Relaxed structures: I-42d MgGeP2(001) on Fd-3m Mg2GeO4(110)

3 cells of MgGeP2(001) on 2 of Mg2GeO4(110), with [010] along [1-10]; the film is strained by +1.2% and −4.6% in the plane and +2.5% along its normal. The learned potential PET-MAD placed the film on the substrate, for up to three pairs of terminations. DFT then relaxed up to 6 Å on each side of the interface, with the rest of the substrate held and the rest of the film rigid, and the same atoms of each slab alone.

The interface (49 Ge, 77 Mg, 112 O and 42 P atoms), relaxed in r2SCAN+rVV10:
280
Lattice="5.813 0 0 0 16.4417 0 0 0 53.76" pbc="T T F"
O 2.907 1.043 7.065
Mg 2.905 7.395 7.092
O 2.907 9.264 7.065
Mg 2.905 15.616 7.092
O 2.904 5.51 7.154
O 2.904 13.73 7.154
Ge 2.905 2.056 8.447
Ge 2.905 10.276 8.447
Mg 1.589 5.014 8.467
Mg 4.221 5.012 8.466
O 1.411 7.191 8.469
O 4.403 7.188 8.467
Mg 1.589 13.235 8.467
Mg 4.221 13.232 8.466
O 1.411 15.411 8.469
O 4.403 15.409 8.467
O 1.477 3.071 8.55
O 4.332 3.071 8.552
O 1.477 11.292 8.55
O 4.332 11.292 8.552
Ge 0 8.011 8.937
Ge 0 16.232 8.937
Mg 5.812 3.098 9.845
Mg 5.812 11.319 9.845
O 5.811 5.191 9.872
O 5.811 13.412 9.872
O 2.906 0.982 9.98
O 2.906 5.163 10.025
Mg 2.905 7.173 9.977
O 2.906 9.202 9.98
O 2.906 13.384 10.025
Mg 2.905 15.394 9.977
O -0.001 1.071 10.056
O -0.001 9.291 10.056
Mg 1.488 1.073 11.447
Mg 4.324 1.074 11.447
O 1.438 3.105 11.44
O 4.374 3.105 11.44
Ge 2.906 4.101 11.431
Ge 5.811 6.112 11.414
O 1.418 7.195 11.389
O 4.393 7.195 11.39
Mg 1.488 9.294 11.447
Mg 4.324 9.294 11.447
O 1.438 11.326 11.44
O 4.374 11.326 11.44
Ge 2.906 12.322 11.431
Ge 5.811 14.333 11.414
O 1.418 15.415 11.389
O 4.393 15.416 11.39
O 0 1.03 12.883
O 2.907 1.026 12.883
Mg 0 3.083 12.885
O 0 5.136 12.888
O 2.907 5.14 12.888
Mg 2.907 7.193 12.885
O 2.907 9.246 12.883
O 0 9.25 12.883
Mg 0 11.304 12.885
O 0 13.357 12.888
O 2.907 13.361 12.888
Mg 2.907 15.414 12.885
Ge 0 0 14.338
Ge 2.907 2.055 14.338
O 1.45 3.085 14.338
O 4.362 3.085 14.338
Mg 1.453 5.138 14.338
Mg 4.36 5.138 14.338
O 1.456 7.191 14.338
O 4.357 7.191 14.338
Ge 0 8.221 14.338
Ge 2.907 10.276 14.338
O 1.45 11.306 14.338
O 4.362 11.306 14.338
Mg 1.453 13.359 14.338
Mg 4.36 13.359 14.338
O 1.456 15.412 14.338
O 4.357 15.412 14.338
O 0 1.03 15.794
O 2.907 1.026 15.794
Mg 0 3.083 15.792
O 0 5.136 15.789
O 2.907 5.14 15.789
Mg 2.907 7.193 15.792
O 2.907 9.246 15.794
O 0 9.25 15.794
Mg 0 11.304 15.792
O 0 13.357 15.789
O 2.907 13.361 15.789
Mg 2.907 15.414 15.792
Mg 1.453 1.028 17.245
Mg 4.36 1.028 17.245
O 1.45 3.081 17.245
O 4.362 3.081 17.245
Ge 2.907 4.11 17.245
Ge 0 6.166 17.245
O 1.456 7.195 17.245
O 4.357 7.195 17.245
Mg 1.453 9.248 17.245
Mg 4.36 9.248 17.245
O 1.45 11.302 17.245
O 4.362 11.302 17.245
Ge 2.907 12.331 17.245
Ge 0 14.387 17.245
O 1.456 15.416 17.245
O 4.357 15.416 17.245
O 0 1.03 18.696
O 2.907 1.026 18.696
Mg 0 3.083 18.698
O 0 5.136 18.701
O 2.907 5.14 18.701
Mg 2.907 7.193 18.698
O 2.907 9.246 18.696
O 0 9.25 18.696
Mg 0 11.304 18.698
O 0 13.357 18.701
O 2.907 13.361 18.701
Mg 2.907 15.414 18.698
Ge 0 0 20.151
Ge 2.907 2.055 20.151
O 1.45 3.085 20.151
O 4.362 3.085 20.151
Mg 1.453 5.138 20.151
Mg 4.36 5.138 20.151
O 1.456 7.191 20.151
O 4.357 7.191 20.151
Ge 0 8.221 20.151
Ge 2.907 10.276 20.151
O 1.45 11.306 20.151
O 4.362 11.306 20.151
Mg 1.453 13.359 20.151
Mg 4.36 13.359 20.151
O 1.456 15.412 20.151
O 4.357 15.412 20.151
O 0 1.03 21.608
O 2.907 1.026 21.608
Mg 0 3.083 21.605
O 0 5.136 21.602
O 2.907 5.14 21.602
Mg 2.907 7.193 21.605
O 2.907 9.246 21.608
O 0 9.25 21.608
Mg 0 11.304 21.605
O 0 13.357 21.602
O 2.907 13.361 21.602
Mg 2.907 15.414 21.605
O 4.383 7.202 23.048
Ge 2.882 12.297 23.011
Ge 0.01 14.397 23.035
O 1.448 15.415 23.012
Mg 1.447 1.042 23.088
Mg 4.357 1.049 23.079
O 1.45 3.078 23.067
O 4.379 3.083 23.069
Ge 2.915 4.094 23.051
Ge 0.014 6.149 23.077
O 1.45 7.212 23.051
Mg 1.438 9.242 23.063
Mg 4.374 9.239 23.061
O 1.429 11.294 23.059
O 4.357 11.311 23.112
O 4.364 15.396 23.066
O 2.913 1.004 24.499
O 2.935 5.16 24.459
Mg 2.917 7.169 24.477
O 2.914 9.294 24.473
O 0.005 13.337 24.491
O 2.855 13.341 24.451
Mg 2.881 15.426 24.457
O 5.768 0.964 24.603
O 0.054 5.168 24.557
O 5.797 9.305 24.593
Mg 5.812 11.283 24.621
Mg 0.039 3.057 24.659
Mg 4.315 13.353 25.7
O 1.41 15.327 25.779
Ge 2.971 2.147 25.908
Mg 4.371 5.129 25.943
O 4.392 7.243 25.917
O 1.465 7.273 25.932
Ge 2.86 10.373 25.868
Mg 1.46 13.332 25.917
O 1.531 3.103 25.957
O 4.381 3.155 25.954
Mg 1.581 5.092 26.008
O 1.442 11.371 25.97
O 4.274 15.246 26.017
Ge 5.77 16.34 26.04
Ge 0.005 8.244 26.051
O 4.267 11.492 26.224
O 3.119 1.109 27.317
O 3.009 5.546 27.277
Mg 2.919 7.499 27.253
O 3.054 9.478 27.347
Mg 2.727 15.648 27.279
O 2.018 13.763 27.799
P 0.282 0.221 28.291
P 0.025 9.189 28.344
P 0.271 5.282 28.368
Mg 4.002 10.991 28.362
Mg 3.728 5.247 28.949
Mg 3.854 1.119 29.061
Ge 0.983 14.524 29.088
Ge 0.785 3.605 29.609
Ge 1.781 8.349 29.583
P 5.113 7.811 29.988
P 5.299 13.029 30.074
P 2.593 15.666 30.354
P 2.561 10.341 30.478
P 5.306 2.142 30.76
P 2.482 4.504 30.855
Mg 1.035 6.399 31.548
Mg 1.01 11.822 31.727
Ge 4.026 14.349 31.65
Ge 4.014 9.112 31.77
Mg 1.157 0.619 31.867
Ge 4.043 3.454 32.125
P 2.756 7.613 33.084
P 2.746 13.061 33.117
P 5.275 15.707 33.129
P 5.393 4.97 33.17
P 5.363 10.355 33.166
P 2.705 2.042 33.284
Ge 4.021 0.717 34.534
Mg 1.113 3.459 34.507
Ge 4.021 6.198 34.534
Mg 1.113 8.94 34.507
Ge 4.021 11.678 34.534
Mg 1.113 14.421 34.507
P 5.476 1.938 35.879
P 2.565 4.976 35.877
P 5.476 7.419 35.879
P 2.565 10.457 35.877
P 5.476 12.899 35.879
P 2.565 15.938 35.877
Ge 1.115 0.717 37.23
Mg 4.019 3.457 37.246
Ge 1.115 6.197 37.23
Mg 4.019 8.938 37.246
Ge 1.115 11.678 37.23
Mg 4.019 14.418 37.246
P 2.386 2.09 38.592
P 5.652 4.826 38.592
P 2.386 7.571 38.592
P 5.652 10.306 38.592
P 2.386 13.051 38.592
P 5.652 15.787 38.592
Mg 4.02 0.719 39.934
Mg 4.02 6.2 39.934
Mg 4.02 11.68 39.934
Ge 1.114 3.457 39.961
Ge 1.114 8.938 39.961
Ge 1.114 14.418 39.961
P 5.51 2.185 41.328
P 2.568 4.699 41.283
P 5.51 7.666 41.328
P 2.568 10.18 41.283
P 5.51 13.146 41.328
P 2.568 15.661 41.283
Ge 3.999 3.443 42.589
Ge 3.999 8.924 42.589
Ge 3.999 14.404 42.589
Mg 1.222 0.742 42.768
Mg 1.222 6.222 42.768
Mg 1.222 11.703 42.768
P 5.307 4.783 43.928
P 5.307 10.264 43.928
P 5.307 15.744 43.928
P 2.744 2.238 44.184
P 2.744 7.718 44.184
P 2.744 13.199 44.184
Ge 4.489 1.042 45.148
Ge 4.489 6.522 45.148
Ge 4.489 12.003 45.148
Mg 0.849 3.475 45.612
Mg 0.849 8.956 45.612
Mg 0.849 14.437 45.612
P 0.163 1.312 46.713
P 0.163 6.793 46.713
P 0.163 12.273 46.713

The strained slab of I-42d MgGeP2(001) alone (21 Ge, 21 Mg and 42 P atoms), relaxed in r2SCAN+rVV10:
84
Lattice="5.813 0 0 0 16.4417 0 0 0 33.6" pbc="T T F"
P 0.491 16.183 7.339
P 0.239 5.29 7.419
P 5.43 8.821 8.067
Mg 4.223 0.422 8.54
Mg 3.862 6.116 8.454
Ge 1.721 8.202 8.899
Ge 0.876 14.802 8.934
Ge 0.689 3.867 8.962
Mg 4.565 10.984 9.066
P 5.34 2.19 10.048
P 2.575 4.605 10.041
P 5.232 7.714 9.982
P 2.473 10.116 10.137
P 5.47 13.165 10.051
P 2.668 15.626 10.098
Mg 1.131 6.233 11.301
Mg 1.131 0.768 11.395
Ge 3.979 3.434 11.474
Ge 3.966 8.992 11.531
Mg 1.148 11.723 11.504
Ge 4.043 14.375 11.488
P 5.31 4.867 12.762
P 2.707 7.556 12.826
P 5.309 10.339 12.833
P 5.33 15.803 12.793
P 2.72 2.083 12.851
P 2.751 13.063 12.86
Ge 4.016 0.72 14.192
Mg 1.108 3.462 14.166
Ge 4.016 6.201 14.192
Mg 1.108 8.943 14.166
Ge 4.016 11.681 14.192
Mg 1.108 14.424 14.166
P 5.471 1.941 15.538
P 2.56 4.979 15.536
P 5.471 7.422 15.538
P 2.56 10.46 15.536
P 5.471 12.902 15.538
P 2.56 15.941 15.536
Ge 1.11 0.72 16.889
Mg 4.014 3.46 16.905
Ge 1.11 6.201 16.889
Mg 4.014 8.941 16.905
Ge 1.11 11.681 16.889
Mg 4.014 14.422 16.905
P 5.647 4.829 18.25
P 5.647 10.309 18.25
P 5.647 15.79 18.25
P 2.381 2.093 18.25
P 2.381 7.574 18.25
P 2.381 13.054 18.25
Mg 4.015 0.722 19.593
Ge 1.109 3.46 19.619
Mg 4.015 6.203 19.593
Ge 1.109 8.941 19.619
Mg 4.015 11.683 19.593
Ge 1.109 14.421 19.619
P 2.563 4.702 20.942
P 2.563 10.183 20.942
P 2.563 15.664 20.942
P 5.505 2.188 20.986
P 5.505 7.669 20.986
P 5.505 13.149 20.986
Ge 3.994 3.446 22.248
Ge 3.994 8.927 22.248
Ge 3.994 14.407 22.248
Mg 1.217 0.745 22.426
Mg 1.217 6.225 22.426
Mg 1.217 11.706 22.426
P 5.302 4.786 23.586
P 5.302 10.267 23.586
P 5.302 15.747 23.586
P 2.739 2.241 23.843
P 2.739 7.721 23.843
P 2.739 13.202 23.843
Ge 4.484 1.045 24.807
Ge 4.484 6.525 24.807
Ge 4.484 12.006 24.807
Mg 0.844 3.478 25.271
Mg 0.844 8.959 25.271
Mg 0.844 14.44 25.271
P 0.158 1.315 26.371
P 0.158 6.795 26.371
P 0.158 12.276 26.371

The interface (49 Ge, 77 Mg, 112 O and 42 P atoms), relaxed in r2SCAN+rVV10:
280
Lattice="5.813 0 0 0 16.4417 0 0 0 53.76" pbc="T T F"
O 5.524 0.49 6.913
O 5.524 8.711 6.913
Mg 3.732 8.115 6.986
Mg 3.732 16.336 6.986
O 2.497 1.212 7.246
O 2.497 9.433 7.246
Ge 0.138 8.104 8.448
Ge 0.138 16.325 8.448
O 1.515 7.002 8.513
O 4.389 6.987 8.496
O 1.515 15.223 8.513
O 4.389 15.208 8.496
Ge 2.799 2.208 8.587
O 4.234 3.234 8.582
O 1.434 3.309 8.638
Ge 2.799 10.429 8.587
O 1.434 11.53 8.638
O 4.234 11.455 8.582
Mg 4.329 5.1 8.924
Mg 4.329 13.32 8.924
Mg 1.44 5.15 8.982
Mg 1.44 13.371 8.982
O 0.042 0.932 9.921
Mg 5.754 2.958 9.87
O 0.042 9.153 9.921
Mg 5.754 11.178 9.87
O 2.915 1.078 10.04
Mg 2.935 7.283 9.961
O 2.915 9.299 10.04
Mg 2.935 15.503 9.961
O 5.776 5.124 10.183
O 2.908 5.2 10.213
O 5.776 13.345 10.183
O 2.908 13.42 10.213
Mg 1.46 1.031 11.48
Mg 4.362 1.029 11.485
O 1.438 3.066 11.513
O 4.372 3.061 11.506
O 1.457 7.21 11.506
O 4.354 7.224 11.509
Mg 4.362 9.25 11.485
Mg 1.46 9.252 11.48
O 1.438 11.287 11.513
O 4.372 11.282 11.506
O 1.457 15.431 11.506
O 4.354 15.445 11.509
Ge 2.903 4.057 11.574
Ge 5.807 6.214 11.577
Ge 2.903 12.278 11.574
Ge 5.807 14.435 11.577
O 0 1.03 12.971
O 2.907 1.026 12.971
Mg 0 3.083 12.974
O 0 5.136 12.977
O 2.907 5.14 12.977
Mg 2.907 7.193 12.974
O 2.907 9.246 12.971
O 0 9.25 12.971
Mg 0 11.304 12.974
O 0 13.357 12.977
O 2.907 13.361 12.977
Mg 2.907 15.414 12.974
Ge 0 0 14.427
Ge 2.907 2.055 14.427
O 1.45 3.085 14.427
O 4.362 3.085 14.427
Mg 1.453 5.138 14.427
Mg 4.36 5.138 14.427
O 1.456 7.191 14.427
O 4.357 7.191 14.427
Ge 0 8.221 14.427
Ge 2.907 10.276 14.427
O 1.45 11.306 14.427
O 4.362 11.306 14.427
Mg 1.453 13.359 14.427
Mg 4.36 13.359 14.427
O 1.456 15.412 14.427
O 4.357 15.412 14.427
O 0 1.03 15.883
O 2.907 1.026 15.883
Mg 0 3.083 15.881
O 0 5.136 15.878
O 2.907 5.14 15.878
Mg 2.907 7.193 15.881
O 2.907 9.246 15.883
O 0 9.25 15.883
Mg 0 11.304 15.881
O 0 13.357 15.878
O 2.907 13.361 15.878
Mg 2.907 15.414 15.881
Mg 1.453 1.028 17.334
Mg 4.36 1.028 17.334
O 1.45 3.081 17.334
O 4.362 3.081 17.334
Ge 2.907 4.11 17.334
Ge 0 6.166 17.334
O 1.456 7.195 17.334
O 4.357 7.195 17.334
Mg 1.453 9.248 17.334
Mg 4.36 9.248 17.334
O 1.45 11.302 17.334
O 4.362 11.302 17.334
Ge 2.907 12.331 17.334
Ge 0 14.387 17.334
O 1.456 15.416 17.334
O 4.357 15.416 17.334
O 0 1.03 18.784
O 2.907 1.026 18.784
Mg 0 3.083 18.787
O 0 5.136 18.79
O 2.907 5.14 18.79
Mg 2.907 7.193 18.787
O 2.907 9.246 18.784
O 0 9.25 18.784
Mg 0 11.304 18.787
O 0 13.357 18.79
O 2.907 13.361 18.79
Mg 2.907 15.414 18.787
Ge 0 0 20.24
Ge 2.907 2.055 20.24
O 1.45 3.085 20.24
O 4.362 3.085 20.24
Mg 1.453 5.138 20.24
Mg 4.36 5.138 20.24
O 1.456 7.191 20.24
O 4.357 7.191 20.24
Ge 0 8.221 20.24
Ge 2.907 10.276 20.24
O 1.45 11.306 20.24
O 4.362 11.306 20.24
Mg 1.453 13.359 20.24
Mg 4.36 13.359 20.24
O 1.456 15.412 20.24
O 4.357 15.412 20.24
O 0 1.03 21.696
O 2.907 1.026 21.696
Mg 0 3.083 21.694
O 0 5.136 21.691
O 2.907 5.14 21.691
Mg 2.907 7.193 21.694
O 2.907 9.246 21.696
O 0 9.25 21.696
Mg 0 11.304 21.694
O 0 13.357 21.691
O 2.907 13.361 21.691
Mg 2.907 15.414 21.694
Mg 4.356 1.021 23.141
O 1.456 3.098 23.133
O 4.38 3.079 23.147
Ge 2.926 4.084 23.14
Ge 0.008 6.171 23.116
O 1.453 7.214 23.132
Mg 1.444 9.261 23.147
Mg 4.357 9.268 23.127
Ge 2.891 12.349 23.15
Ge 5.802 14.388 23.15
O 4.35 15.396 23.135
Mg 1.466 1.033 23.164
O 4.379 7.219 23.164
O 1.44 11.306 23.166
O 4.349 11.311 23.206
O 1.455 15.387 23.161
O 2.93 1.014 24.588
O 5.8 1 24.559
O 0.009 5.155 24.562
O 2.987 5.166 24.575
Mg 2.915 7.181 24.581
O 2.925 9.278 24.59
O 2.932 13.339 24.631
O 5.789 13.355 24.619
Mg 5.807 2.993 24.715
O 5.764 9.251 24.655
Mg 5.775 11.318 24.716
Mg 2.917 15.446 24.671
Mg 1.497 5.006 25.842
O 1.541 3.08 25.933
O 1.42 7.177 25.931
Ge 2.855 10.46 25.907
Ge 2.954 2.092 26.041
Ge 5.744 8.1 26
O 1.453 11.451 26.001
Mg 1.442 13.407 26
O 1.443 15.38 26.041
O 4.365 15.353 26.011
Ge 5.758 16.38 25.977
O 4.347 3.153 26.058
Mg 4.502 5.071 26.054
Mg 4.37 13.43 26.097
O 4.246 7.13 26.19
O 4.333 11.352 26.334
O 2.51 9.417 27.332
O 0.196 0.713 27.508
O 3.09 1.136 27.501
Mg 2.617 7.339 27.53
O 5.784 8.953 27.567
Mg 1.849 16.157 27.916
P 0.754 5.332 28.158
P 1.205 9.714 28.372
Mg 4.828 11.416 28.52
P 0.441 13.882 28.511
Mg 4.581 1.01 28.749
Ge 2.82 13.526 28.882
Ge 1.65 3.526 29.302
Mg 4.819 6.22 29.736
Ge 2.294 8.305 29.916
P 3.297 15.48 30.22
P 0.109 12.924 30.418
P 0.224 2.166 30.522
P 3.523 10.177 30.53
P 3.195 4.618 30.713
P 0.462 7.618 31.115
Mg 1.765 0.531 31.747
Mg 1.937 11.717 31.754
Ge 4.673 14.396 31.838
Ge 4.605 3.3 31.985
Ge 4.842 9.072 32.102
Mg 1.858 6.001 32.322
P 3.308 1.91 33.288
P 3.413 13.057 33.287
P 0.164 15.73 33.251
P 0.058 4.643 33.398
P 3.506 7.627 33.362
P 0.324 10.452 33.35
Ge 4.711 0.691 34.684
Mg 1.804 3.434 34.657
Ge 4.711 6.172 34.684
Mg 1.804 8.914 34.657
Ge 4.711 11.652 34.684
Mg 1.804 14.395 34.657
P 0.354 1.912 36.029
P 3.256 4.95 36.027
P 0.354 7.393 36.029
P 3.256 10.431 36.027
P 0.354 12.873 36.029
P 3.256 15.912 36.027
Ge 1.806 0.691 37.38
Mg 4.71 3.431 37.396
Ge 1.806 6.171 37.38
Mg 4.71 8.912 37.396
Ge 1.806 11.652 37.38
Mg 4.71 14.393 37.396
P 3.076 2.064 38.742
P 0.529 4.8 38.741
P 3.076 7.545 38.742
P 0.529 10.28 38.741
P 3.076 13.025 38.742
P 0.529 15.761 38.741
Mg 4.71 0.693 40.084
Ge 1.805 3.431 40.11
Mg 4.71 6.174 40.084
Ge 1.805 8.912 40.11
Mg 4.71 11.654 40.084
Ge 1.805 14.392 40.11
P 3.259 4.673 41.433
P 3.259 10.154 41.433
P 3.259 15.635 41.433
P 0.388 2.159 41.477
P 0.388 7.64 41.477
P 0.388 13.12 41.477
Ge 4.69 3.417 42.739
Ge 4.69 8.898 42.739
Ge 4.69 14.378 42.739
Mg 1.913 0.716 42.917
Mg 1.913 6.196 42.917
Mg 1.913 11.677 42.917
P 0.185 4.757 44.077
P 0.185 10.238 44.077
P 0.185 15.718 44.077
P 3.434 2.212 44.334
P 3.434 7.692 44.334
P 3.434 13.173 44.334
Ge 5.18 1.016 45.298
Ge 5.18 6.497 45.298
Ge 5.18 11.977 45.298
Mg 1.539 3.449 45.762
Mg 1.539 8.93 45.762
Mg 1.539 14.411 45.762
P 0.854 1.286 46.862
P 0.854 6.766 46.862
P 0.854 12.247 46.862
